Relaxed structures: I41/amd ZrSiO4(100) on P-6c2 BaTiSi3O9(0001)

2 cells of ZrSiO4(100) on 2 of BaTiSi3O9(0001), with [010] along [11-20]; the film is strained by +0.4% and −4.1% in the plane and +1.7% along its normal. The learned potential PET-MAD placed the film on the substrate, for up to three pairs of terminations. DFT then relaxed up to 6 Å on each side of the interface, with the rest of the substrate held and the rest of the film rigid, and the same atoms of each slab alone.

The strained slab of I41/amd ZrSiO4(100) alone (96 O, 24 Si and 24 Zr atoms), relaxed in r2SCAN+rVV10:
144
Lattice="6.6303 0 0 0 11.4841 0 0 0 33.6" pbc="T T F"
O 2.089 0.944 7.211
O 5.403 1.966 7.212
O 2.09 6.686 7.212
O 5.403 7.708 7.212
Si 5.404 0.79 8.296
Si 2.089 2.121 8.295
O 0.895 3.228 8.286
O 3.283 3.228 8.286
O 4.21 5.425 8.288
O 6.598 5.424 8.286
Si 5.404 6.532 8.296
Si 2.089 7.863 8.295
O 0.895 8.97 8.284
O 3.283 8.97 8.287
O 4.21 11.167 8.287
O 6.598 11.166 8.287
Zr 5.404 3.578 8.471
Zr 2.089 5.075 8.471
Zr 5.404 9.32 8.471
Zr 2.089 10.817 8.471
O 2.088 1.201 9.657
O 5.404 1.71 9.657
O 2.087 6.943 9.657
O 5.405 7.452 9.657
O 5.405 3.995 10.536
O 2.088 4.658 10.535
O 5.405 9.737 10.536
O 2.088 10.4 10.535
O 0.003 0.324 11.769
O 4.175 0.325 11.765
Zr 2.089 0.757 11.76
Zr 5.404 2.154 11.76
O 0.859 2.588 11.769
O 3.318 2.586 11.765
Si 2.09 3.619 11.769
Si 5.404 5.034 11.77
O 0.003 6.066 11.77
O 4.175 6.067 11.765
Zr 2.089 6.499 11.76
Zr 5.404 7.896 11.76
O 0.859 8.33 11.77
O 3.318 8.328 11.765
Si 2.09 9.361 11.769
Si 5.404 10.776 11.77
O 5.399 4.014 13.003
O 2.095 4.64 13.002
O 5.399 9.756 13.003
O 2.095 10.382 13.002
O 2.088 1.141 13.881
O 5.403 1.77 13.881
O 2.088 6.883 13.881
O 5.403 7.512 13.881
Si 5.402 0.747 15.12
Si 2.09 2.164 15.121
O 0.865 3.202 15.119
O 3.317 3.204 15.122
Zr 5.405 3.611 15.121
Zr 2.087 5.041 15.121
O 4.176 5.449 15.124
O 6.628 5.453 15.118
Si 5.402 6.489 15.12
Si 2.09 7.906 15.121
O 0.865 8.944 15.119
O 3.317 8.946 15.122
Zr 5.405 9.353 15.121
Zr 2.087 10.783 15.121
O 4.176 11.191 15.124
O 6.628 11.195 15.118
O 2.084 1.143 16.362
O 5.41 1.769 16.36
O 2.084 6.885 16.362
O 5.41 7.511 16.36
O 5.403 4.012 17.239
O 2.088 4.641 17.239
O 5.403 9.754 17.239
O 2.088 10.383 17.239
O 0.001 0.333 18.481
O 4.18 0.331 18.477
Zr 2.09 0.74 18.48
Zr 5.402 2.17 18.48
O 0.861 2.578 18.483
O 3.313 2.582 18.476
Si 2.087 3.618 18.479
Si 5.406 5.035 18.479
O 0.001 6.075 18.481
O 4.18 6.073 18.477
Zr 2.09 6.482 18.48
Zr 5.402 7.912 18.48
O 0.861 8.319 18.483
O 3.313 8.324 18.476
Si 2.087 9.36 18.479
Si 5.406 10.777 18.479
O 5.399 4.014 19.72
O 2.095 4.64 19.719
O 5.399 9.756 19.72
O 2.095 10.382 19.719
O 2.088 1.141 20.598
O 5.403 1.77 20.597
O 2.088 6.883 20.598
O 5.403 7.512 20.597
Si 5.404 0.748 21.83
Si 2.088 2.162 21.831
O 0.859 3.196 21.829
O 3.318 3.195 21.831
Zr 5.403 3.627 21.841
Zr 2.088 5.025 21.84
O 0.003 5.458 21.829
O 4.174 5.459 21.834
Si 5.404 6.49 21.83
Si 2.088 7.904 21.831
O 0.859 8.938 21.829
O 3.318 8.937 21.831
Zr 5.403 9.369 21.841
Zr 2.088 10.767 21.84
O 0.003 11.2 21.829
O 4.174 11.201 21.834
O 2.087 1.127 23.066
O 5.403 1.785 23.065
O 2.087 6.869 23.066
O 5.403 7.527 23.065
O 5.407 4.068 23.942
O 2.085 4.584 23.941
O 5.407 9.81 23.942
O 2.085 10.326 23.941
Zr 2.088 0.7 25.127
Zr 5.403 2.205 25.128
Zr 2.088 6.442 25.127
Zr 5.403 7.947 25.128
O 4.207 0.353 25.317
O 6.599 0.353 25.319
O 0.892 2.555 25.316
O 3.285 2.556 25.312
Si 2.089 3.661 25.305
Si 5.403 4.988 25.307
O 4.207 6.095 25.317
O 6.599 6.095 25.319
O 0.892 8.297 25.316
O 3.285 8.298 25.312
Si 2.089 9.403 25.305
Si 5.403 10.73 25.307
O 5.403 3.816 26.394
O 2.089 4.832 26.393
O 5.403 9.558 26.394
O 2.089 10.575 26.393

The interface (8 Ba, 168 O, 48 Si, 8 Ti and 24 Zr atoms), relaxed in r2SCAN+rVV10:
256
Lattice="6.6303 0 0 0 11.4841 0 0 0 53.76" pbc="T T F"
O 3.554 8.343 7.234
O 0.814 4.383 7.301
O 2.045 10.373 7.269
O 0.05 8.93 7.489
O 5.469 6.7 7.64
O 4.035 0.844 7.655
O 1.56 1.617 7.725
O 3.432 3.437 7.772
Si 5.13 8.36 7.824
Si 1.844 8.667 7.765
O 1.502 6.851 7.89
Si 2.491 0.216 8.034
Si 1.742 3.242 8.046
Si 0.216 5.853 8.018
Si 4.442 2.274 8.224
O 5.651 2.464 9.165
O 4.833 9.119 9.297
O 6.265 5.265 9.427
O 2.113 8.742 9.386
O 1.713 3.599 9.6
O 2.567 11.393 9.606
Ba 3.454 5.965 10.035
Ba 0.005 11.218 10.421
Ti 3.322 9.61 10.487
Ti 0.069 3.872 10.637
O 0.674 2.356 11.64
O 5.024 3.901 11.573
O 4.02 8.14 11.608
O 4.236 10.914 11.614
O 0.936 5.13 11.669
O 1.758 9.71 11.686
Si 3.813 0.252 12.946
O 2.268 0.796 12.946
O 4.807 1.566 12.946
Si 1.627 2.313 12.946
Si 4.505 3.176 12.946
O 2.871 3.38 12.946
Si 0.498 5.994 12.946
O 5.583 6.538 12.946
O 1.492 7.308 12.946
Si 4.942 8.056 12.946
Si 1.19 8.918 12.946
O 6.186 9.122 12.946
O 0.747 2.409 14.288
O 5.028 3.89 14.288
O 0.855 5.185 14.288
O 4.062 8.151 14.288
O 1.713 9.633 14.288
O 4.171 10.927 14.288
Ba 0 0 15.392
Ti 0 3.828 15.392
Ba 3.315 5.742 15.392
Ti 3.315 9.57 15.392
O 5.883 2.409 16.496
O 1.603 3.89 16.496
O 5.775 5.185 16.496
O 2.568 8.151 16.496
O 4.918 9.633 16.496
O 2.46 10.927 16.496
Si 2.817 0.252 17.838
O 4.362 0.796 17.838
O 1.823 1.566 17.838
Si 5.003 2.313 17.838
Si 2.125 3.176 17.838
O 3.76 3.38 17.838
Si 6.132 5.994 17.838
O 1.047 6.538 17.838
O 5.138 7.308 17.838
Si 1.688 8.056 17.838
Si 5.44 8.918 17.838
O 0.445 9.122 17.838
O 5.883 2.409 19.18
O 1.603 3.89 19.18
O 5.775 5.185 19.18
O 2.568 8.151 19.18
O 4.918 9.633 19.18
O 2.46 10.927 19.18
Ba 0 0 20.284
Ti 0 3.828 20.284
Ba 3.315 5.742 20.284
Ti 3.315 9.57 20.284
O 0.75 2.339 21.227
O 0.855 5.233 21.4
O 4.117 8.11 21.359
O 5.139 3.95 21.465
O 1.804 9.641 21.51
O 4.191 10.793 21.468
O 2.884 3.338 22.384
O 4.812 1.483 22.506
Si 1.624 2.329 22.572
Si 4.478 3.084 22.638
Si 3.776 0.224 22.723
O 2.241 0.781 22.653
Si 4.994 8.119 22.701
O 6.241 9.182 22.715
Si 0.523 5.995 22.784
O 5.617 6.601 22.833
O 1.528 7.325 22.826
Si 1.227 8.927 22.823
O 0.753 2.534 23.864
O 4.126 8.396 24.038
O 4.77 3.527 24.134
O 0.892 5.154 24.085
O 4.076 11.094 24.189
O 1.659 9.598 24.264
Ba 6.57 0.384 24.846
Ba 3.323 5.887 25.046
Ti 6.357 3.931 25.138
Ti 3.273 9.593 25.229
O 5.514 5.195 25.85
O 0.073 2.605 26.43
O 3.219 8.318 26.446
O 3.49 10.767 26.964
O 0.225 0.013 27.247
O 3.33 4.963 27.449
O 0.513 5.916 27.498
Si 3.498 0.352 28.209
O 2.305 1.455 28.223
O 4.697 1.456 28.232
O 5.619 9.355 28.323
Zr 0.179 1.886 28.362
O 1.404 9.369 28.418
O 4.761 7.097 28.475
Zr 3.518 8.956 28.487
Si 0.19 10.449 28.453
O 5.586 3.753 28.566
Si 0.234 4.755 28.581
Si 3.514 6.076 28.606
Zr 3.509 3.266 28.659
O 1.41 3.649 28.695
Zr 0.236 7.529 28.677
O 2.353 7.183 28.786
O 3.515 10.871 29.522
O 0.159 11.428 29.731
O 3.575 5.098 29.88
O 0.148 5.713 29.888
O 0.157 2.206 30.639
O 3.514 2.829 30.662
O 0.165 7.99 30.685
O 3.571 8.654 30.656
Zr 0.19 0.397 31.85
O 2.285 0.786 31.867
O 4.723 0.78 31.879
Si 3.507 1.823 31.91
Si 0.188 3.241 31.875
O 1.424 4.276 31.899
O 5.592 4.282 31.93
Zr 3.512 4.711 31.929
Zr 0.191 6.121 31.93
O 4.738 6.55 31.918
O 2.283 6.563 31.883
Si 3.518 7.593 31.882
Si 0.194 9.014 31.919
O 1.432 10.032 31.873
O 5.601 10.05 31.909
Zr 3.515 10.452 31.868
O 0.19 2.232 33.133
O 3.516 2.858 33.131
O 0.19 7.974 33.133
O 3.516 8.601 33.131
O 3.509 5.101 34.011
O 0.194 5.73 34.01
O 3.509 10.844 34.011
O 0.194 11.472 34.01
O 2.286 1.421 35.249
O 1.419 3.671 35.247
Si 0.193 4.707 35.25
O 2.286 7.163 35.249
O 1.419 9.413 35.247
Si 0.193 10.449 35.25
Si 3.511 0.382 35.25
O 4.738 1.422 35.252
Zr 0.195 1.829 35.251
Zr 3.508 3.259 35.251
O 5.597 3.667 35.254
Si 3.511 6.124 35.25
O 4.738 7.164 35.252
Zr 0.195 7.571 35.251
Zr 3.508 9.001 35.251
O 5.597 9.409 35.254
O 3.505 5.103 36.491
O 0.201 5.729 36.49
O 3.505 10.845 36.491
O 0.201 11.472 36.49
O 0.194 2.23 37.369
O 3.509 2.859 37.369
O 0.194 7.972 37.369
O 3.509 8.601 37.369
Zr 0.193 0.388 38.609
O 2.282 0.796 38.612
O 4.734 0.8 38.606
Si 3.508 1.836 38.608
Si 0.196 3.253 38.609
O 1.423 4.293 38.61
O 5.601 4.292 38.607
Zr 3.511 4.7 38.609
Zr 0.193 6.13 38.609
O 2.282 6.538 38.612
O 4.734 6.542 38.606
Si 3.508 7.578 38.608
Si 0.196 8.995 38.609
O 1.423 10.035 38.61
O 5.601 10.034 38.607
Zr 3.511 10.442 38.609
O 0.19 2.232 39.85
O 3.516 2.858 39.848
O 0.19 7.974 39.85
O 3.516 8.601 39.848
O 3.509 5.101 40.727
O 0.194 5.73 40.727
O 3.509 10.844 40.727
O 0.194 11.472 40.727
Si 3.509 0.38 41.96
O 2.28 1.414 41.959
O 4.739 1.413 41.961
Zr 0.194 1.845 41.971
Zr 3.51 3.243 41.97
O 1.424 3.676 41.958
O 5.595 3.677 41.963
Si 0.195 4.708 41.959
Si 3.509 6.123 41.96
O 2.28 7.156 41.959
O 4.739 7.155 41.961
Zr 0.194 7.587 41.971
Zr 3.51 8.985 41.97
O 1.424 9.418 41.958
O 5.595 9.419 41.963
Si 0.195 10.45 41.959
O 0.194 0.003 43.194
O 3.508 5.087 43.196
O 0.194 5.745 43.194
O 3.508 10.829 43.196
O 0.197 2.286 44.072
O 3.506 2.802 44.071
O 0.197 8.028 44.072
O 3.506 8.544 44.071
Zr 0.194 0.423 45.257
Zr 3.509 4.661 45.257
Zr 0.194 6.165 45.257
Zr 3.509 10.403 45.257
O 2.313 0.773 45.446
O 4.706 0.774 45.442
Si 3.51 1.879 45.434
Si 0.194 3.206 45.437
O 1.39 4.314 45.449
O 5.628 4.313 45.446
O 2.313 6.515 45.446
O 4.706 6.516 45.442
Si 3.51 7.621 45.434
Si 0.194 8.948 45.437
O 1.39 10.056 45.449
O 5.628 10.055 45.446
O 0.194 2.034 46.524
O 3.51 3.051 46.523
O 0.194 7.776 46.524
O 3.51 8.793 46.523
